Relaxed crystal structures

LuZnGaO4 (C2/m), relaxed in r2SCAN:
{"group": "C2/m", "cell": {"a": 16.931, "b": 3.377, "c": 5.846, "beta": 95.67}, "sites": [["Lu", "4i", 0.2372, 0, 0.2454], ["Zn", "4i", 0.0779, 0, 0.8559], ["Ga", "4i", 0.5704, 0, 0.3643], ["O", "4i", 0.1936, 0, 0.8797], ["O", "4i", 0.6827, 0, 0.422], ["O", "4i", 0.9295, 0, 0.7998], ["O", "4i", 0.4518, 0, 0.3166]]}
